Relaxed crystal structures

SiS2 (I-42d), relaxed in PBEsol:
{"group": "I-42d", "cell": {"a": 5.501, "c": 8.608}, "sites": [["Si", "4a", 0, 0, 0], ["S", "8d", 0.2252, 0.25, 0.125]]}

SiS2 (R3), relaxed in r2SCAN:
{"group": "R3", "cell": {"a": 9.397, "c": 8.709}, "sites": [["Si", "9b", 0.1935, 0.2273, 0], ["S", "9b", 0.2111, 0.263, 0.2445], ["S", "9b", 0.8007, 0.7654, 0.9253]]}

Si2TeSe3 (C2), relaxed in r2SCAN:
{"group": "C2", "cell": {"a": 10.955, "b": 5.973, "c": 6.165, "beta": 121.56}, "sites": [["Si", "4c", 0.8723, 0, 0.6149], ["Te", "2a", 0, 0.247, 0], ["Se", "2b", 0, 0.7774, 0.5], ["Se", "4c", 0.7524, 0.2527, 0.2877]]}

SiSe2 (R3), relaxed in r2SCAN:
{"group": "R3", "cell": {"a": 9.964, "c": 9.187}, "sites": [["Si", "9b", 0.1924, 0.2266, 0], ["Se", "9b", 0.2069, 0.2606, 0.2485], ["Se", "9b", 0.7986, 0.7621, 0.9211]]}

GeSi2Se6 (P1), relaxed in r2SCAN:
{"group": "P1", "cell": {"a": 6.59, "b": 6.535, "c": 6.578, "alpha": 100.05, "beta": 100.36, "gamma": 98.93}, "sites": [["Ge", "1a", 0.1924, 0.0342, 0.7734], ["Si", "1a", 0.7758, 0.1945, 0.0354], ["Si", "1a", 0.0371, 0.7707, 0.1904], ["Se", "1a", 0.4629, 0.3081, 1.0001], ["Se", "1a", 0.9925, 0.4553, 0.3011], ["Se", "1a", 0.3056, 0.9827, 0.4477], ["Se", "1a", 0.7269, 0.8878, 0.1586], ["Se", "1a", 0.1588, 0.7092, 0.8872], ["Se", "1a", 0.8722, 0.1607, 0.7187]]}

Si2TeS3 (C2), relaxed in r2SCAN:
{"group": "C2", "cell": {"a": 10.385, "b": 5.689, "c": 6.067, "beta": 120.41}, "sites": [["Si", "4c", 0.8713, 0, 0.6112], ["Te", "2a", 0, 0.2539, 0], ["S", "2b", 0, 0.7879, 0.5], ["S", "4c", 0.7562, 0.2532, 0.309]]}
